Relaxed crystal structures

(NO2)SbF6 (Cmmm), relaxed in optB86b-vdW:
{"group": "Cmmm", "cell": {"a": 6.937, "b": 7.057, "c": 5.621}, "sites": [["Sb", "2a", 0, 0, 0], ["N", "2c", 0.5, 0, 0.5], ["O", "4j", 0, 0.3401, 0.5], ["F", "4i", 0, 0.2705, 0], ["F", "8o", 0.1924, 0, 0.2458]]}

(NO2)8BiSb7F48 (Immm), relaxed in optB86b-vdW:
{"group": "Immm", "cell": {"a": 11.288, "b": 13.9, "c": 14.101}, "sites": [["Bi", "2a", 0, 0, 0], ["Sb", "2b", 0, 0.5, 0.5], ["Sb", "2c", 0.5, 0.5, 0], ["Sb", "2d", 0.5, 0, 0.5], ["Sb", "8l", 0, 0.2498, 0.2497], ["N", "8m", 0.251, 0, 0.2504], ["N", "8n", 0.2519, 0.2517, 0], ["O", "8m", 0.2499, 0, 0.3304], ["O", "8m", 0.252, 0, 0.1704], ["O", "16o", 0.2479, 0.248, 0.42], ["F", "4i", 0, 0, 0.143], ["F", "4i", 0, 0, 0.3647], ["F", "4j", 0.5, 0, 0.1355], ["F", "4j", 0.5, 0, 0.3647], ["F", "8l", 0, 0.2484, 0.1144], ["F", "8l", 0, 0.2507, 0.3851], ["F", "8n", 0.1224, 0.4039, 0], ["F", "8n", 0.1307, 0.1003, 0], ["F", "8n", 0.378, 0.0963, 0], ["F", "8n", 0.3776, 0.404, 0], ["F", "16o", 0.1223, 0.346, 0.2489], ["F", "16o", 0.1227, 0.1539, 0.2506]]}

(NO2)8PaSb7F48 (Immm), relaxed in optB86b-vdW:
{"group": "Immm", "cell": {"a": 11.354, "b": 13.878, "c": 14.185}, "sites": [["Pa", "2a", 0, 0, 0], ["Sb", "2b", 0, 0.5, 0.5], ["Sb", "2c", 0.5, 0.5, 0], ["Sb", "2d", 0.5, 0, 0.5], ["Sb", "8l", 0, 0.2492, 0.2491], ["N", "8m", 0.252, 0, 0.2529], ["N", "8n", 0.2533, 0.2514, 0], ["O", "8m", 0.2499, 0, 0.3324], ["O", "8m", 0.2543, 0, 0.1733], ["O", "16o", 0.2459, 0.2474, 0.4204], ["F", "4i", 0, 0, 0.1472], ["F", "4i", 0, 0, 0.3656], ["F", "4j", 0.5, 0, 0.1348], ["F", "4j", 0.5, 0, 0.3655], ["F", "8l", 0, 0.244, 0.1145], ["F", "8l", 0, 0.2526, 0.3836], ["F", "8n", 0.1216, 0.4036, 0], ["F", "8n", 0.1363, 0.1039, 0], ["F", "8n", 0.3782, 0.4039, 0], ["F", "8n", 0.3789, 0.0964, 0], ["F", "16o", 0.1214, 0.3457, 0.246], ["F", "16o", 0.1225, 0.1536, 0.2519]]}

(NO2)7Sb8(PO2)F48 (Immm), relaxed in optB86b-vdW:
{"group": "Immm", "cell": {"a": 11.34, "b": 13.498, "c": 14.445}, "sites": [["Sb", "8m", 0.2531, 0, 0.2632], ["Sb", "8n", 0.2462, 0.2392, 0], ["P", "2a", 0, 0, 0], ["N", "2b", 0, 0.5, 0.5], ["N", "2c", 0.5, 0.5, 0], ["N", "2d", 0.5, 0, 0.5], ["N", "8l", 0, 0.2464, 0.2497], ["O", "4i", 0, 0, 0.1005], ["O", "4i", 0, 0, 0.4218], ["O", "4j", 0.5, 0, 0.0781], ["O", "4j", 0.5, 0, 0.4219], ["O", "8l", 0, 0.2378, 0.1721], ["O", "8l", 0, 0.2552, 0.3274], ["F", "8m", 0.2551, 0, 0.3956], ["F", "8m", 0.2568, 0, 0.1315], ["F", "8n", 0.1209, 0.3341, 0], ["F", "8n", 0.1255, 0.1348, 0], ["F", "8n", 0.3667, 0.339, 0], ["F", "8n", 0.3694, 0.1424, 0], ["F", "16o", 0.1254, 0.4007, 0.2358], ["F", "16o", 0.1319, 0.0991, 0.2664], ["F", "16o", 0.2444, 0.237, 0.1317]]}

(NO2)8TaSb7F48 (Immm), relaxed in optB86b-vdW:
{"group": "Immm", "cell": {"a": 11.25, "b": 13.853, "c": 14.152}, "sites": [["Ta", "2a", 0, 0, 0], ["Sb", "2b", 0, 0.5, 0.5], ["Sb", "2c", 0.5, 0.5, 0], ["Sb", "2d", 0.5, 0, 0.5], ["Sb", "8l", 0, 0.2501, 0.2498], ["N", "8m", 0.2496, 0, 0.2506], ["N", "8n", 0.2498, 0.2494, 0], ["O", "8m", 0.2499, 0, 0.1709], ["O", "8m", 0.2496, 0, 0.3303], ["O", "16o", 0.25, 0.2496, 0.0797], ["F", "4i", 0, 0, 0.1351], ["F", "4i", 0, 0, 0.3651], ["F", "4j", 0.5, 0, 0.1349], ["F", "4j", 0.5, 0, 0.3651], ["F", "8l", 0, 0.2495, 0.1149], ["F", "8l", 0, 0.2504, 0.3846], ["F", "8n", 0.1224, 0.0969, 0], ["F", "8n", 0.1228, 0.4036, 0], ["F", "8n", 0.3771, 0.0963, 0], ["F", "8n", 0.3772, 0.4036, 0], ["F", "16o", 0.1228, 0.1537, 0.2499], ["F", "16o", 0.1228, 0.3464, 0.2495]]}

(NO2)8Sb7(AsF6)F42 (Immm), relaxed in optB86b-vdW:
{"group": "Immm", "cell": {"a": 11.196, "b": 13.844, "c": 14.054}, "sites": [["Sb", "2a", 0, 0, 0], ["Sb", "2b", 0, 0.5, 0.5], ["Sb", "2c", 0.5, 0.5, 0], ["Sb", "8l", 0, 0.2499, 0.2502], ["As", "2d", 0.5, 0, 0.5], ["N", "8m", 0.2512, 0, 0.2516], ["N", "8n", 0.2477, 0.2516, 0], ["O", "8m", 0.2496, 0, 0.1713], ["O", "8m", 0.253, 0, 0.3319], ["O", "16o", 0.2475, 0.2519, 0.0803], ["F", "4i", 0, 0, 0.1358], ["F", "4i", 0, 0, 0.3643], ["F", "4j", 0.5, 0, 0.1359], ["F", "4j", 0.5, 0, 0.3752], ["F", "8l", 0, 0.2479, 0.1144], ["F", "8l", 0, 0.2512, 0.386], ["F", "8n", 0.1127, 0.4105, 0], ["F", "8n", 0.1234, 0.0964, 0], ["F", "8n", 0.3762, 0.4038, 0], ["F", "8n", 0.3766, 0.0965, 0], ["F", "16o", 0.1229, 0.3466, 0.2489], ["F", "16o", 0.1236, 0.1537, 0.2514]]}

(NO2)8NbSb7F48 (Immm), relaxed in optB86b-vdW:
{"group": "Immm", "cell": {"a": 11.246, "b": 13.855, "c": 14.111}, "sites": [["Nb", "2a", 0, 0, 0], ["Sb", "2b", 0, 0.5, 0.5], ["Sb", "2c", 0.5, 0.5, 0], ["Sb", "2d", 0.5, 0, 0.5], ["Sb", "8l", 0, 0.25, 0.2496], ["N", "8m", 0.2497, 0, 0.2504], ["N", "8n", 0.2498, 0.2494, 0], ["O", "8m", 0.2497, 0, 0.1704], ["O", "8m", 0.2499, 0, 0.3303], ["O", "16o", 0.2499, 0.2496, 0.08], ["F", "4i", 0, 0, 0.135], ["F", "4i", 0, 0, 0.3647], ["F", "4j", 0.5, 0, 0.1353], ["F", "4j", 0.5, 0, 0.3647], ["F", "8l", 0, 0.25, 0.1143], ["F", "8l", 0, 0.25, 0.3848], ["F", "8n", 0.1222, 0.0967, 0], ["F", "8n", 0.1229, 0.4037, 0], ["F", "8n", 0.3771, 0.0963, 0], ["F", "8n", 0.3772, 0.4036, 0], ["F", "16o", 0.1229, 0.1537, 0.2494], ["F", "16o", 0.1229, 0.3464, 0.2496]]}
